Relaxed structures from a DFT study of Ge on Al's site at the intrinsic stacking fault on (111) in Al (Fm-3m)

They can include metastable forms, forms that only their symmetry keeps from distorting, and reference structures, such as a clean host or a free molecule. Many lattices were held, and may come from another functional. Learned potentials proposed many of the starting structures, and made any amorphous part.

A periodic cell with the fault and a point defect at one site (131 Al and 1 Ge atoms), relaxed in r2SCAN:
132
Lattice="8.4618 -4.8854 0 0 9.7708 0 0 0 25.3872" pbc="T T T"
Al 5.641 -3.257 2.28
Al 1.41 -0.814 2.28
Al 4.231 -0.815 2.28
Al 7.051 -0.814 2.28
Al 0 1.628 2.28
Al 2.82 1.628 2.28
Al 5.642 1.629 2.28
Al 1.41 4.072 2.28
Al 4.231 4.071 2.28
Al 7.051 4.071 2.28
Al 0 6.514 2.28
Al 2.821 6.514 2.28
Al 7.051 -4.07 4.582
Al 2.82 -1.629 4.582
Al 5.639 -1.627 4.581
Al 1.41 0.814 4.582
Al 4.231 0.815 4.582
Al 7.051 0.814 4.584
Al -0.001 3.257 4.582
Al 2.821 3.257 4.582
Al 5.643 3.258 4.581
Al 1.41 5.697 4.581
Al 4.231 5.7 4.584
Al 0 8.142 4.582
Al 4.229 -2.441 6.893
Al 7.046 -2.44 6.888
Al 0.001 0.001 6.885
Al 2.819 0.001 6.885
Al 5.639 0.001 6.893
Al 1.41 2.441 6.885
Al 4.236 2.446 6.888
Al 7.054 2.444 6.893
Al 0 4.883 6.893
Al 2.82 4.883 6.893
Al 5.644 4.887 6.893
Al 1.41 7.322 6.888
Al 5.635 -3.251 9.19
Al 8.448 -3.249 9.172
Al 4.225 -0.811 9.193
Al 7.043 -0.812 9.19
Al 2.835 1.637 9.172
Al 5.648 1.635 9.19
Al 1.41 4.064 9.193
Al 4.239 4.074 9.19
Al 7.058 4.075 9.193
Al 0.002 6.505 9.19
Al 2.819 6.505 9.19
Al 1.41 8.94 9.172
Al 5.636 -1.626 11.509
Al 8.449 -1.617 11.506
Ge 1.41 0.814 11.468
Al 4.247 0.819 11.506
Al 7.051 0.814 11.507
Al 8.458 3.24 11.506
Al 2.833 3.268 11.506
Al 5.646 3.26 11.509
Al 1.41 5.694 11.509
Al 4.231 5.7 11.507
Al 7.035 5.705 11.506
Al 2.824 8.126 11.506
Al 5.635 -3.251 13.837
Al 8.456 -3.254 13.841
Al 4.222 -0.809 13.83
Al 7.044 -0.812 13.837
Al 2.826 1.632 13.841
Al 5.647 1.634 13.837
Al 1.41 4.061 13.83
Al 4.239 4.073 13.837
Al 7.06 4.076 13.83
Al 0.002 6.506 13.837
Al 2.819 6.506 13.837
Al 1.41 8.95 13.841
Al 7.05 -4.07 16.15
Al 5.639 -1.627 16.148
Al 8.461 -1.628 16.15
Al 1.41 0.814 16.142
Al 4.232 0.815 16.15
Al 7.051 0.814 16.148
Al 2.822 3.258 16.15
Al 5.644 3.258 16.148
Al 1.41 5.697 16.148
Al 4.231 5.7 16.148
Al 0 8.141 16.15
Al 2.821 8.141 16.15
Al 4.231 -2.443 18.448
Al 7.051 -2.442 18.447
Al 0.002 0.001 18.448
Al 2.819 0.001 18.448
Al 5.641 0 18.448
Al 1.41 2.441 18.448
Al 4.231 2.443 18.447
Al 7.052 2.443 18.448
Al 0 4.885 18.448
Al 2.821 4.885 18.448
Al 5.641 4.885 18.448
Al 1.41 7.328 18.447
Al 5.64 -3.257 20.756
Al 1.41 -0.814 20.756
Al 4.231 -0.815 20.755
Al 7.051 -0.813 20.756
Al 0.001 1.628 20.756
Al 2.82 1.628 20.756
Al 5.642 1.628 20.756
Al 1.41 4.072 20.755
Al 4.231 4.072 20.756
Al 7.051 4.071 20.755
Al -0.001 6.513 20.756
Al 2.821 6.513 20.756
Al 7.051 -4.072 23.059
Al 2.821 -1.628 23.059
Al 5.641 -1.628 23.06
Al 1.41 0.814 23.057
Al 4.231 0.814 23.059
Al 7.051 0.814 23.06
Al 0 3.257 23.059
Al 2.82 3.257 23.059
Al 5.641 3.257 23.06
Al 1.41 5.699 23.06
Al 4.231 5.7 23.06
Al 0 8.142 23.059
Al 4.231 -2.443 25.363
Al 7.051 -2.442 25.362
Al 0 0 25.363
Al 2.821 0 25.363
Al 5.642 0 25.363
Al 1.41 2.443 25.363
Al 4.232 2.443 25.362
Al 7.051 2.442 25.363
Al 0 4.886 25.363
Al 2.821 4.886 25.363
Al 5.641 4.885 25.363
Al 1.41 7.327 25.362

A periodic cell with the fault and a point defect at one site (131 Al and 1 Ge atoms), relaxed in r2SCAN:
132
Lattice="8.4618 -4.8854 0 0 9.7708 0 0 0 25.3872" pbc="T T T"
Al 5.641 -3.257 2.282
Al 1.41 -0.815 2.28
Al 4.231 -0.815 2.28
Al 7.049 -0.813 2.278
Al 0 1.629 2.28
Al 2.821 1.628 2.279
Al 5.641 1.629 2.28
Al 1.41 4.071 2.28
Al 4.231 4.071 2.28
Al 7.054 4.072 2.278
Al 0 6.514 2.282
Al 2.821 6.511 2.278
Al 7.054 -4.07 4.586
Al 5.639 -1.627 4.586
Al 8.457 -1.626 4.581
Al 1.412 0.815 4.577
Al 4.229 0.815 4.577
Al 7.049 0.815 4.586
Al 2.821 3.255 4.577
Al 5.646 3.26 4.581
Al 1.411 5.697 4.586
Al 4.23 5.697 4.586
Al 0.002 8.144 4.586
Al 2.821 8.137 4.581
Al 7.047 -2.438 6.893
Al 0.006 0.003 6.895
Al 2.821 -0.014 6.871
Al 5.635 0.003 6.895
Al 8.456 0.001 6.893
Al 1.399 2.449 6.871
Al 4.243 2.449 6.871
Al 7.056 2.447 6.893
Al 2.821 4.878 6.895
Al 5.647 4.887 6.893
Al 1.412 7.322 6.893
Al 4.229 7.322 6.893
Al 5.641 -3.257 9.193
Al 8.444 -3.256 9.193
Al 4.239 -0.83 9.193
Al 7.05 -0.814 9.195
Ge 2.821 1.628 9.156
Al 5.659 1.629 9.193
Al 1.401 4.086 9.193
Al 4.24 4.086 9.193
Al 7.053 4.072 9.195
Al 0 6.514 9.193
Al 2.821 6.513 9.195
Al 1.402 8.941 9.193
Al 2.821 -1.619 11.504
Al 5.647 -1.63 11.51
Al 1.407 0.812 11.519
Al 4.235 0.812 11.519
Al 7.056 0.81 11.51
Al 0.008 3.252 11.504
Al 2.821 3.261 11.519
Al 5.633 3.252 11.504
Al 8.456 3.255 11.51
Al 1.412 5.705 11.51
Al 4.229 5.705 11.51
Al 7.047 5.695 11.51
Al 5.641 -3.257 13.832
Al 8.461 -3.257 13.835
Al 4.231 -0.815 13.835
Al 7.055 -0.816 13.833
Al 2.821 1.628 13.83
Al 5.642 1.629 13.835
Al 1.41 4.072 13.835
Al 4.232 4.072 13.835
Al 7.048 4.069 13.833
Al 0 6.514 13.832
Al 2.821 6.517 13.833
Al 1.41 8.956 13.835
Al 7.051 -4.072 16.146
Al 2.821 -1.629 16.147
Al 5.642 -1.629 16.146
Al 1.412 0.815 16.148
Al 4.229 0.815 16.148
Al 7.052 0.814 16.146
Al 0 3.257 16.147
Al 2.821 3.255 16.148
Al 5.642 3.257 16.147
Al 1.41 5.7 16.146
Al 4.231 5.7 16.146
Al 0 8.142 16.146
Al 4.232 -2.443 18.446
Al 7.05 -2.443 18.446
Al 0 0 18.445
Al 2.821 0 18.447
Al 5.642 0 18.445
Al 1.411 2.443 18.447
Al 4.231 2.443 18.447
Al 7.052 2.442 18.446
Al 0 4.886 18.446
Al 2.821 4.886 18.445
Al 5.641 4.886 18.446
Al 1.409 7.327 18.446
Al 5.641 -3.257 20.755
Al 1.41 -0.814 20.754
Al 4.232 -0.814 20.754
Al 7.051 -0.814 20.755
Al 0 1.628 20.754
Al 2.821 1.628 20.753
Al 5.642 1.628 20.754
Al 1.411 4.072 20.754
Al 4.231 4.072 20.754
Al 7.052 4.071 20.755
Al 0 6.514 20.755
Al 2.821 6.514 20.755
Al 2.821 -1.629 23.057
Al 5.642 -1.629 23.058
Al 1.41 0.814 23.057
Al 4.231 0.814 23.057
Al 7.052 0.814 23.058
Al -0.001 3.257 23.057
Al 2.821 3.258 23.057
Al 5.642 3.257 23.057
Al 8.461 3.256 23.058
Al 1.41 5.701 23.058
Al 4.231 5.701 23.058
Al 7.051 5.699 23.058
Al 4.231 -2.443 25.362
Al 7.051 -2.443 25.362
Al -0.001 0 25.362
Al 2.821 0 25.361
Al 5.642 0 25.362
Al 1.41 2.443 25.361
Al 4.231 2.443 25.361
Al 7.052 2.442 25.362
Al 0 4.886 25.362
Al 2.821 4.886 25.362
Al 5.641 4.886 25.362
Al 1.41 7.328 25.362

A periodic cell with the fault and a point defect at one site (131 Al and 1 Ge atoms), relaxed in r2SCAN:
132
Lattice="8.4618 -4.8854 0 0 9.7708 0 0 0 25.3872" pbc="T T T"
Al 5.639 -3.255 2.28
Al 1.408 -0.813 2.274
Al 4.228 -0.814 2.283
Al 7.053 -0.817 2.283
Al 0 1.626 2.274
Al 2.823 1.63 2.28
Al 5.643 1.631 2.283
Al 1.409 4.069 2.283
Al 4.234 4.071 2.283
Al 7.054 4.072 2.274
Al 0 6.511 2.28
Al 2.819 6.516 2.283
Al 7.043 -4.066 4.569
Al 2.813 -1.624 4.588
Al 5.635 -1.627 4.584
Al 1.419 0.819 4.569
Al 4.235 0.819 4.584
Al 7.053 0.808 4.584
Al 0 3.249 4.588
Al 2.827 3.258 4.584
Al 5.648 3.261 4.588
Al 1.408 5.694 4.584
Al 4.227 5.704 4.584
Al 0 8.133 4.569
Al 4.23 -2.442 6.892
Al 7.043 -2.428 6.893
Ge 0 0 6.907
Al 2.837 0 6.893
Al 5.641 0 6.891
Al 4.232 2.443 6.892
Al 7.043 2.428 6.893
Al 1.419 2.457 6.893
Al 0 4.885 6.892
Al 2.821 4.885 6.891
Al 5.624 4.886 6.893
Al 1.418 7.313 6.893
Al 5.648 -3.261 9.19
Al 1.421 -0.821 9.213
Al 4.236 -0.818 9.192
Al 7.052 -0.807 9.192
Al 0 1.641 9.213
Al 2.814 1.625 9.19
Al 5.635 1.626 9.192
Al 1.409 4.078 9.192
Al 4.225 4.067 9.192
Al 7.04 4.065 9.213
Al 0 6.522 9.19
Al 2.827 6.511 9.192
Al 7.052 -4.071 11.515
Al 2.824 -1.631 11.507
Al 5.642 -1.63 11.503
Al 1.41 0.814 11.515
Al 4.229 0.814 11.503
Al 7.052 0.816 11.503
Al 0 3.261 11.507
Al 2.82 3.255 11.503
Al 5.637 3.255 11.507
Al 1.409 5.701 11.503
Al 4.233 5.7 11.503
Al 0 8.143 11.515
Al 5.64 -3.256 13.832
Al 1.411 -0.814 13.836
Al 4.232 -0.814 13.83
Al 7.051 -0.813 13.83
Al 0 1.629 13.836
Al 2.822 1.629 13.832
Al 5.641 1.627 13.83
Al 1.411 4.072 13.83
Al 4.23 4.071 13.83
Al 7.051 4.071 13.836
Al 0 6.512 13.832
Al 2.821 6.513 13.83
Al 7.051 -4.071 16.147
Al 2.821 -1.629 16.144
Al 5.641 -1.628 16.146
Al 1.411 0.814 16.147
Al 4.232 0.814 16.146
Al 7.051 0.814 16.146
Al 0 3.258 16.144
Al 2.82 3.258 16.146
Al 5.64 3.256 16.144
Al 1.411 5.699 16.146
Al 4.23 5.699 16.146
Al 0 8.142 16.147
Al 4.231 -2.443 18.446
Al 7.052 -2.442 18.445
Al 0 0 18.444
Al 2.821 -0.001 18.445
Al 5.641 0 18.446
Al 1.41 2.443 18.445
Al 4.231 2.443 18.446
Al 7.051 2.443 18.445
Al 0 4.885 18.446
Al 2.821 4.885 18.446
Al 5.641 4.885 18.445
Al 1.411 7.328 18.445
Al 5.64 -3.256 20.752
Al 1.411 -0.814 20.753
Al 4.232 -0.815 20.753
Al 7.051 -0.813 20.753
Al 0 1.629 20.753
Al 2.821 1.629 20.752
Al 5.64 1.628 20.753
Al 1.41 4.072 20.753
Al 4.23 4.071 20.753
Al 7.051 4.071 20.753
Al 0 6.513 20.752
Al 2.821 6.513 20.753
Al 7.052 -4.071 23.057
Al 2.821 -1.629 23.057
Al 5.641 -1.628 23.057
Al 1.41 0.814 23.057
Al 4.231 0.814 23.057
Al 7.051 0.814 23.057
Al 0 3.258 23.057
Al 2.82 3.258 23.057
Al 5.64 3.257 23.057
Al 1.411 5.7 23.057
Al 4.231 5.699 23.057
Al 0 8.142 23.057
Al 4.229 -2.442 25.36
Al 7.051 -2.443 25.362
Al 0 0 25.36
Al 2.821 0 25.362
Al 5.641 0 25.365
Al 1.411 2.443 25.362
Al 4.233 2.444 25.36
Al 7.052 2.442 25.362
Al 0 4.883 25.36
Al 2.821 4.885 25.365
Al 5.641 4.886 25.362
Al 1.41 7.328 25.362

A periodic cell with the fault and a point defect at one site (131 Al and 1 Ge atoms), relaxed in r2SCAN:
132
Lattice="8.4618 -4.8854 0 0 9.7708 0 0 0 25.3872" pbc="T T T"
Al 5.641 -3.257 2.281
Al 8.444 -3.257 2.281
Al 4.24 -0.83 2.281
Al 7.052 -0.814 2.282
Ge 2.821 1.628 2.284
Al 5.659 1.628 2.281
Al 1.401 4.087 2.281
Al 4.24 4.087 2.281
Al 7.051 4.071 2.282
Al 0 6.514 2.281
Al 2.821 6.514 2.282
Al 1.401 8.941 2.281
Al 2.821 -1.621 4.583
Al 5.646 -1.63 4.585
Al 1.401 0.809 4.601
Al 4.24 0.809 4.601
Al 7.055 0.811 4.585
Al 0.006 3.253 4.583
Al 2.821 3.267 4.601
Al 5.635 3.253 4.583
Al 8.457 3.255 4.585
Al 1.411 5.705 4.585
Al 4.23 5.705 4.585
Al 7.048 5.696 4.585
Al 4.23 -2.441 6.892
Al 7.053 -2.443 6.892
Al 2.821 0.003 6.899
Al 5.643 -0.001 6.892
Al 1.413 2.441 6.899
Al 4.229 2.441 6.899
Al 7.05 2.443 6.892
Al 0.001 4.884 6.892
Al 2.821 4.888 6.892
Al 5.64 4.884 6.892
Al 8.46 4.884 6.892
Al 1.411 7.33 6.892
Al 5.641 -3.257 9.192
Al 1.41 -0.814 9.194
Al 4.231 -0.814 9.194
Al 7.053 -0.815 9.195
Al 0 1.629 9.194
Al 2.821 1.628 9.195
Al 5.641 1.629 9.194
Al 1.41 4.071 9.194
Al 4.231 4.071 9.194
Al 7.05 4.07 9.195
Al 0 6.514 9.192
Al 2.821 6.515 9.195
Al 7.051 -4.071 11.507
Al 2.821 -1.629 11.506
Al 5.642 -1.629 11.507
Al 1.411 0.815 11.507
Al 4.23 0.815 11.507
Al 7.052 0.814 11.507
Al -0.001 3.257 11.506
Al 2.821 3.256 11.507
Al 5.642 3.257 11.506
Al 1.41 5.7 11.507
Al 4.231 5.7 11.507
Al 0 8.142 11.507
Al 5.641 -3.257 13.831
Al 1.41 -0.814 13.831
Al 4.231 -0.814 13.831
Al 7.052 -0.814 13.832
Al 0 1.628 13.831
Al 2.821 1.628 13.83
Al 5.641 1.628 13.831
Al 1.411 4.072 13.831
Al 4.231 4.072 13.831
Al 7.051 4.071 13.832
Al 0 6.514 13.831
Al 2.821 6.514 13.832
Al 2.821 -1.629 16.144
Al 5.642 -1.629 16.144
Al 1.41 0.814 16.144
Al 4.231 0.814 16.144
Al 7.053 0.814 16.144
Al 0 3.257 16.144
Al 2.821 3.257 16.144
Al 5.641 3.257 16.144
Al 8.461 3.256 16.144
Al 1.41 5.701 16.144
Al 4.231 5.701 16.144
Al 7.05 5.699 16.144
Al 4.231 -2.443 18.444
Al 7.051 -2.443 18.444
Al 0 0 18.444
Al 2.821 0.001 18.443
Al 5.642 0 18.444
Al 1.411 2.442 18.443
Al 4.23 2.442 18.443
Al 7.052 2.442 18.444
Al 0 4.886 18.444
Al 2.821 4.886 18.444
Al 5.641 4.886 18.444
Al 1.41 7.328 18.444
Al 5.641 -3.257 20.755
Al 1.411 -0.814 20.753
Al 4.231 -0.814 20.753
Al 7.05 -0.814 20.751
Al 0.001 1.629 20.753
Al 2.821 1.628 20.751
Al 5.641 1.629 20.753
Al 1.411 4.071 20.753
Al 4.231 4.071 20.753
Al 7.053 4.072 20.751
Al 0 6.514 20.755
Al 2.821 6.513 20.751
Al 7.054 -4.071 23.059
Al 5.64 -1.626 23.059
Al 8.46 -1.627 23.059
Al 1.413 0.816 23.052
Al 4.229 0.816 23.052
Al 7.049 0.814 23.059
Al 2.821 3.254 23.052
Al 5.643 3.258 23.059
Al 1.411 5.698 23.059
Al 4.23 5.698 23.059
Al 0.001 8.144 23.059
Al 2.821 8.14 23.059
Al 2.821 -0.01 25.348
Al 1.402 2.448 25.348
Al 4.239 2.448 25.348
Al 7.048 -2.44 25.362
Al 0.006 0.004 25.365
Al 5.635 0.004 25.365
Al 8.457 0.002 25.362
Al 7.055 2.446 25.362
Al 2.821 4.878 25.365
Al 5.646 4.887 25.362
Al 1.411 7.323 25.362
Al 4.23 7.323 25.362

A periodic cell with the fault and a point defect at one site (131 Al and 1 Ge atoms), relaxed in r2SCAN:
132
Lattice="8.4618 -4.8854 0 0 9.7708 0 0 0 25.3872" pbc="T T T"
Al 5.647 -3.261 2.279
Al 1.419 -0.819 2.296
Al 4.235 -0.817 2.282
Al 7.052 -0.81 2.282
Al 0 1.638 2.296
Al 2.814 1.625 2.279
Al 5.637 1.627 2.282
Al 1.409 4.076 2.282
Al 4.227 4.068 2.282
Al 7.043 4.066 2.296
Al 0 6.521 2.279
Al 2.825 6.512 2.282
Al 7.054 -4.073 4.59
Al 2.822 -1.63 4.584
Al 5.643 -1.63 4.584
Al 1.408 0.813 4.59
Al 4.228 0.814 4.584
Al 7.052 0.817 4.584
Al 0 3.259 4.584
Al 2.819 3.255 4.584
Al 5.639 3.256 4.584
Al 1.409 5.702 4.584
Al 4.233 5.699 4.584
Al 0 8.145 4.59
Al 4.232 -2.444 6.896
Al 7.052 -2.443 6.894
Al 0 0 6.896
Al 2.82 0 6.894
Al 5.641 0 6.892
Al 1.41 2.442 6.894
Al 4.23 2.442 6.896
Al 7.052 2.443 6.894
Al 0 4.887 6.896
Al 2.821 4.885 6.892
Al 5.642 4.885 6.894
Al 1.41 7.329 6.894
Al 5.641 -3.257 9.193
Al 1.41 -0.814 9.195
Al 4.231 -0.814 9.194
Al 7.051 -0.814 9.194
Al 0 1.628 9.195
Al 2.821 1.629 9.193
Al 5.641 1.628 9.194
Al 1.41 4.071 9.194
Al 4.231 4.071 9.194
Al 7.052 4.072 9.195
Al 0 6.514 9.193
Al 2.821 6.514 9.194
Al 7.052 -4.071 11.507
Al 2.821 -1.629 11.508
Al 5.64 -1.628 11.507
Al 1.41 0.814 11.507
Al 4.232 0.815 11.507
Al 7.052 0.813 11.507
Al 0 3.257 11.508
Al 2.821 3.257 11.507
Al 5.641 3.257 11.508
Al 1.41 5.699 11.507
Al 4.23 5.7 11.507
Al 0 8.142 11.507
Al 5.641 -3.257 13.83
Al 1.41 -0.814 13.831
Al 4.232 -0.815 13.831
Al 7.052 -0.813 13.831
Al 0 1.628 13.831
Al 2.821 1.629 13.83
Al 5.64 1.628 13.831
Al 1.41 4.072 13.831
Al 4.23 4.071 13.831
Al 7.052 4.071 13.831
Al 0 6.514 13.83
Al 2.821 6.514 13.831
Al 7.052 -4.072 16.143
Al 2.821 -1.629 16.145
Al 5.641 -1.628 16.144
Al 1.41 0.814 16.143
Al 4.231 0.814 16.144
Al 7.051 0.814 16.144
Al 0 3.257 16.145
Al 2.821 3.257 16.144
Al 5.641 3.257 16.145
Al 1.41 5.7 16.144
Al 4.231 5.7 16.144
Al 0 8.143 16.143
Al 4.23 -2.442 18.442
Al 7.052 -2.443 18.444
Al 0 0 18.442
Al 2.82 0 18.444
Al 5.641 0 18.445
Al 1.41 2.442 18.444
Al 4.232 2.444 18.442
Al 7.052 2.443 18.444
Al 0 4.884 18.442
Al 2.821 4.885 18.445
Al 5.642 4.885 18.444
Al 1.41 7.329 18.444
Al 1.408 -0.813 20.748
Al 0 1.626 20.748
Al 7.054 4.073 20.748
Al 5.639 -3.256 20.754
Al 4.228 -0.814 20.754
Al 7.052 -0.817 20.754
Al 2.822 1.63 20.754
Al 5.643 1.63 20.754
Al 1.409 4.069 20.754
Al 4.233 4.072 20.754
Al 0 6.512 20.754
Al 2.819 6.516 20.754
Al 7.043 -4.066 23.042
Al 1.419 0.819 23.042
Al 0 8.133 23.042
Al 2.814 -1.625 23.059
Al 5.637 -1.627 23.056
Al 4.235 0.817 23.056
Al 7.052 0.81 23.056
Al 0 3.25 23.059
Al 2.825 3.259 23.056
Al 5.647 3.261 23.059
Al 1.409 5.695 23.056
Al 4.227 5.703 23.056
Al 4.231 -2.443 25.363
Al 7.043 -2.428 25.363
Ge 0 0 25.363
Al 2.838 0 25.363
Al 5.641 0 25.363
Al 4.231 2.443 25.363
Al 7.043 2.428 25.363
Al 1.419 2.458 25.363
Al 0 4.885 25.363
Al 2.821 4.885 25.363
Al 5.624 4.885 25.363
Al 1.419 7.313 25.363
